Relaxed structures: F-43m CuI(110) on Fd-3m Si(100)

6 cells of CuI(110) on 10 of Si(100), with [1-10] along [01-2]; the film is strained by +1.5% and −4.3% in the plane and +1.0% along its normal. The learned potential PET-MAD placed the film on the substrate, for up to three pairs of terminations. DFT then relaxed up to 6 Å on each side of the interface, with the rest of the substrate held and the rest of the film rigid, and the same atoms of each slab alone.

The interface (54 Cu, 20 H, 54 I and 170 Si atoms), relaxed in r2SCAN+rVV10:
298
Lattice="3.8403 11.5209 0 -11.5209 3.8403 0 0 0 56" pbc="T T F"
H -1.918 1.66 6.921
H -9.598 5.5 6.921
H -5.758 5.5 6.921
H -1.918 5.5 6.921
H -9.598 9.34 6.921
H -5.758 9.34 6.921
H -1.917 9.34 6.921
H 1.923 9.34 6.921
H -5.758 13.18 6.921
H -1.918 13.18 6.921
H -9.606 3.691 8.071
H -5.766 3.691 8.071
H -1.926 3.691 8.071
H -9.606 7.531 8.071
H -5.766 7.531 8.071
H -1.926 7.531 8.071
H 1.915 7.531 8.071
H -5.766 11.371 8.071
H -1.926 11.371 8.071
H 1.915 11.371 8.071
Si -5.761 2.223 8.295
Si -1.92 2.223 8.295
Si -9.601 6.063 8.295
Si -5.761 6.063 8.295
Si -1.92 6.063 8.295
Si 1.92 6.063 8.295
Si -5.761 9.904 8.295
Si -1.92 9.904 8.295
Si 1.92 9.904 8.295
Si -5.761 13.744 8.295
Si -3.842 1.896 9.586
Si -0.001 1.895 9.586
Si -7.682 5.736 9.586
Si -3.842 5.736 9.586
Si -0.001 5.736 9.586
Si -7.682 9.576 9.586
Si -3.842 9.576 9.586
Si -0.001 9.576 9.586
Si -7.682 13.416 9.586
Si -3.842 13.416 9.586
Si -7.68 3.818 10.942
Si -3.84 3.818 10.942
Si 0 3.818 10.942
Si -7.68 7.658 10.942
Si -3.84 7.658 10.942
Si 0 7.658 10.942
Si -7.68 11.499 10.942
Si -3.84 11.498 10.942
Si 0 11.498 10.942
Si -7.68 15.339 10.942
Si -9.601 3.842 12.299
Si -5.761 3.842 12.299
Si -1.921 3.842 12.299
Si -9.601 7.683 12.299
Si -5.761 7.683 12.299
Si -1.921 7.683 12.299
Si 1.92 7.683 12.299
Si -5.761 11.523 12.299
Si -1.921 11.523 12.299
Si 1.92 11.523 12.299
Si -5.76 1.92 13.653
Si -1.92 1.92 13.653
Si -9.601 5.76 13.653
Si -5.76 5.76 13.653
Si -1.92 5.76 13.653
Si 1.92 5.76 13.653
Si -5.76 9.601 13.653
Si -1.92 9.601 13.653
Si 1.92 9.601 13.653
Si -5.76 13.441 13.653
Si -3.84 1.92 15.011
Si 0 1.92 15.011
Si -7.681 5.76 15.011
Si -3.84 5.76 15.011
Si 0 5.76 15.011
Si -7.681 9.601 15.011
Si -3.84 9.601 15.011
Si 0 9.601 15.011
Si -7.681 13.441 15.011
Si -3.84 13.441 15.011
Si 0 0 16.369
Si -7.681 3.84 16.369
Si -3.84 3.84 16.369
Si 0 3.84 16.369
Si -7.681 7.681 16.369
Si -3.84 7.681 16.369
Si 0 7.681 16.369
Si -7.681 11.521 16.369
Si -3.84 11.521 16.369
Si 0 11.521 16.369
Si -9.601 3.84 17.726
Si -5.76 3.84 17.726
Si -1.92 3.84 17.726
Si -9.601 7.681 17.726
Si -5.76 7.681 17.726
Si -1.92 7.681 17.726
Si 1.92 7.681 17.726
Si -5.76 11.521 17.726
Si -1.92 11.521 17.726
Si 1.92 11.521 17.726
Si -5.76 1.92 19.084
Si -1.92 1.92 19.084
Si -9.601 5.76 19.084
Si -5.76 5.76 19.084
Si -1.92 5.76 19.084
Si 1.92 5.76 19.084
Si -5.76 9.601 19.084
Si -1.92 9.601 19.084
Si 1.92 9.601 19.084
Si -5.76 13.441 19.084
Si -3.84 1.92 20.442
Si 0 1.92 20.442
Si -7.681 5.76 20.442
Si -3.84 5.76 20.442
Si 0 5.76 20.442
Si -7.681 9.601 20.442
Si -3.84 9.601 20.442
Si 0 9.601 20.442
Si -7.681 13.441 20.442
Si -3.84 13.441 20.442
Si 0 0 21.8
Si -7.681 3.84 21.8
Si -3.84 3.84 21.8
Si 0 3.84 21.8
Si -7.681 7.681 21.8
Si -3.84 7.681 21.8
Si 0 7.681 21.8
Si -7.681 11.521 21.8
Si -3.84 11.521 21.8
Si 0 11.521 21.8
Si -9.601 3.84 23.157
Si -5.76 3.84 23.157
Si -1.92 3.84 23.157
Si -9.601 7.681 23.157
Si -5.76 7.681 23.157
Si -1.92 7.681 23.157
Si 1.92 7.681 23.157
Si -5.76 11.521 23.157
Si -1.92 11.521 23.157
Si 1.92 11.521 23.157
Si -5.76 1.92 24.515
Si -1.92 1.92 24.515
Si -9.601 5.76 24.515
Si -5.76 5.76 24.515
Si -1.92 5.76 24.515
Si 1.92 5.76 24.515
Si -5.76 9.601 24.515
Si -1.92 9.601 24.515
Si 1.92 9.601 24.515
Si -5.76 13.441 24.515
Si -3.84 2.01 25.845
Si -7.686 5.714 25.839
Si -3.841 13.373 25.845
Si -0.005 5.701 25.896
Si -3.835 5.822 25.863
Si 0.004 9.546 25.859
Si -3.833 9.566 25.899
Si -7.686 9.681 25.87
Si -7.686 13.507 25.879
Si -0.003 1.934 25.956
Si -7.677 7.689 27.084
Si 0.02 11.552 27.061
Si -7.685 3.752 27.167
Si -3.842 3.948 27.229
Si -3.854 11.481 27.249
Si -0.011 0.004 27.342
Si 0.058 7.608 27.252
Si -3.874 7.674 27.32
Si -7.652 11.639 27.263
Si -0.036 3.851 27.392
Si -5.806 3.957 28.542
Si -1.854 11.578 28.482
Si -9.534 3.742 28.62
Si -1.887 7.601 28.623
Si -9.492 7.692 28.584
Si -5.89 7.675 28.566
Si -5.74 11.521 28.646
Si 1.792 11.622 28.555
Si 1.967 7.668 28.689
Si -2.043 3.861 28.751
Si -1.067 9.621 29.445
Si -5.035 2.016 29.619
Si -8.845 5.719 29.665
Si -8.607 9.578 29.726
Si 1.242 9.627 29.814
Si -6.463 5.795 29.895
Si -6.198 9.577 29.912
Si -2.635 1.92 29.963
Si -5.185 13.394 29.994
Si -1.584 5.787 30.076
Cu 1.723 11.537 31.13
Cu -3.205 13.42 31.209
I -7.299 13.23 31.593
Cu -0.134 9.867 31.673
I -10.276 5.701 31.843
Cu -5.059 9.301 31.818
Cu -0.312 5.498 31.859
I -3.515 6.999 31.899
Cu -5.734 5.618 31.985
I -2.528 10.811 32.116
I -9.315 9.615 32.213
I -4.99 3.164 32.309
Cu -9.079 4.854 33.942
Cu -1.989 6.711 33.934
I 1.55 11.893 33.909
I -1.2 4.249 34.014
I 0.07 8.238 34.007
Cu -0.753 10.715 34.019
Cu -6.52 12.604 33.959
I -4.364 13.965 34.023
I -6.942 6.308 34.137
Cu -7.825 8.7 34.13
Cu -3.28 2.707 34.189
I -5.701 10.132 34.172
I -10.433 5.302 36.135
I -3.34 7.251 36.137
I -7.869 12.98 36.13
Cu -3.024 13.563 36.142
I -4.677 3.418 36.215
Cu 0.178 3.871 36.163
Cu -5.499 5.872 36.206
Cu 1.464 7.796 36.151
I -9.236 9.183 36.218
Cu -4.209 9.671 36.21
I -2.098 11.144 36.19
Cu 2.773 11.564 36.191
Cu -3.31 2.957 38.304
I -1.158 4.373 38.305
Cu -9.071 4.877 38.304
I -6.919 6.293 38.305
Cu -2.03 6.797 38.304
I 0.122 8.213 38.305
Cu -7.791 8.717 38.304
I -5.639 10.133 38.305
Cu -0.75 10.637 38.304
I 1.402 12.053 38.305
Cu -6.51 12.558 38.304
I -4.359 13.974 38.305
I -4.678 3.413 40.442
Cu 0.21 3.917 40.442
I -10.439 5.333 40.442
Cu -5.55 5.837 40.442
I -3.398 7.253 40.442
Cu 1.49 7.757 40.442
I -9.159 9.173 40.442
Cu -4.27 9.677 40.442
I -2.118 11.093 40.442
Cu 2.77 11.598 40.442
I -7.879 13.013 40.442
Cu -2.99 13.518 40.442
Cu -3.31 2.957 42.579
I -1.158 4.373 42.579
Cu -9.071 4.877 42.579
I -6.919 6.293 42.579
Cu -2.03 6.797 42.579
I 0.122 8.213 42.579
Cu -7.791 8.717 42.579
I -5.639 10.133 42.579
Cu -0.75 10.637 42.579
I 1.402 12.053 42.579
Cu -6.51 12.558 42.579
I -4.359 13.974 42.579
I -4.795 3.456 44.606
I -10.555 5.376 44.606
I -3.515 7.296 44.606
I -9.275 9.216 44.606
I -2.235 11.136 44.606
I -7.995 13.056 44.606
Cu 0.123 3.949 44.919
Cu -5.637 5.869 44.919
Cu 1.403 7.789 44.919
Cu -4.357 9.709 44.919
Cu 2.684 11.629 44.919
Cu -3.077 13.549 44.919
I -1.434 4.479 46.827
I -7.194 6.399 46.827
I -0.154 8.32 46.827
I -5.914 10.24 46.827
I 1.126 12.16 46.827
I -4.634 14.08 46.827
Cu -3.729 3.112 46.913
Cu -9.49 5.032 46.913
Cu -2.449 6.952 46.913
Cu -8.21 8.872 46.913
Cu -1.169 10.793 46.913
Cu -6.929 12.713 46.913
Cu 0.932 3.673 47.592
Cu -4.828 5.593 47.592
Cu 2.212 7.514 47.592
Cu -3.548 9.434 47.592
Cu 3.492 11.354 47.592
Cu -2.268 13.274 47.592
I -4.935 3.497 49.085
I -10.695 5.417 49.085
I -3.655 7.337 49.085
I -9.415 9.257 49.085
I -2.374 11.177 49.085
I -8.135 13.098 49.085

The strained slab of F-43m CuI(110) alone (54 Cu and 54 I atoms), relaxed in r2SCAN+rVV10:
108
Lattice="3.8403 11.5209 0 -11.5209 3.8403 0 0 0 30.72" pbc="T T F"
I -4.939 3.521 6.728
I -10.701 5.444 6.729
I -3.661 7.36 6.729
I -9.424 9.275 6.729
I -2.382 11.198 6.728
I -8.139 13.119 6.725
Cu 0.954 3.686 8.246
Cu -4.813 5.608 8.234
Cu 2.221 7.53 8.224
Cu -3.534 9.448 8.236
Cu 3.501 11.371 8.224
Cu -2.26 13.292 8.225
Cu -3.72 3.147 8.901
I -1.429 4.508 8.942
Cu -9.481 5.068 8.902
I -7.189 6.428 8.944
Cu -2.441 6.986 8.902
I -0.151 8.349 8.942
Cu -8.202 8.905 8.901
I -5.911 10.269 8.944
Cu -1.163 10.827 8.901
I 1.128 12.189 8.945
Cu -6.922 12.747 8.901
I -4.632 14.11 8.945
Cu 0.121 3.978 10.869
Cu -5.641 5.897 10.869
Cu 1.399 7.818 10.866
Cu -4.361 9.738 10.869
Cu 2.679 11.657 10.869
Cu -3.082 13.579 10.87
I -4.798 3.484 11.193
I -10.559 5.404 11.194
I -3.518 7.325 11.194
I -9.277 9.246 11.193
I -2.238 11.167 11.193
I -7.998 13.085 11.193
Cu -3.303 2.983 13.218
I -1.151 4.399 13.218
Cu -9.063 4.904 13.218
I -6.911 6.319 13.218
Cu -2.023 6.824 13.218
I 0.129 8.239 13.218
Cu -7.783 8.744 13.218
I -5.631 10.16 13.218
Cu -0.743 10.664 13.218
I 1.409 12.08 13.218
Cu -6.503 12.584 13.218
I -4.351 14 13.218
I -4.671 3.439 15.355
Cu 0.217 3.943 15.355
I -10.432 5.359 15.355
Cu -5.543 5.863 15.355
I -3.391 7.279 15.355
Cu 1.498 7.784 15.355
I -9.152 9.2 15.355
Cu -4.263 9.704 15.355
I -2.111 11.12 15.355
Cu 2.778 11.624 15.355
I -7.872 13.04 15.355
Cu -2.983 13.544 15.355
Cu -3.303 2.983 17.492
I -1.151 4.399 17.493
Cu -9.063 4.904 17.492
I -6.911 6.319 17.493
Cu -2.023 6.824 17.492
I 0.129 8.239 17.493
Cu -7.783 8.744 17.492
I -5.631 10.16 17.493
Cu -0.743 10.664 17.492
I 1.409 12.08 17.493
Cu -6.503 12.584 17.492
I -4.351 14 17.493
I -4.788 3.482 19.52
I -10.548 5.402 19.52
I -3.508 7.322 19.52
I -9.268 9.242 19.52
I -2.227 11.163 19.52
I -7.988 13.083 19.52
Cu 0.131 3.975 19.832
Cu -5.63 5.895 19.832
Cu 1.411 7.816 19.832
Cu -4.35 9.736 19.832
Cu 2.691 11.656 19.832
Cu -3.07 13.576 19.832
I -1.427 4.506 21.74
I -7.187 6.426 21.74
I -0.147 8.346 21.74
I -5.907 10.266 21.74
I 1.134 12.186 21.74
I -4.627 14.106 21.74
Cu -3.722 3.138 21.826
Cu -9.482 5.059 21.826
Cu -2.442 6.979 21.826
Cu -8.202 8.899 21.826
Cu -1.162 10.819 21.826
Cu -6.922 12.739 21.826
Cu 0.94 3.7 22.505
Cu -4.821 5.62 22.505
Cu 2.22 7.54 22.505
Cu -3.541 9.46 22.505
Cu 3.5 11.38 22.505
Cu -2.261 13.3 22.505
I -4.927 3.523 23.998
I -10.688 5.443 23.998
I -3.647 7.363 23.998
I -9.408 9.284 23.998
I -2.367 11.204 23.998
I -8.128 13.124 23.998
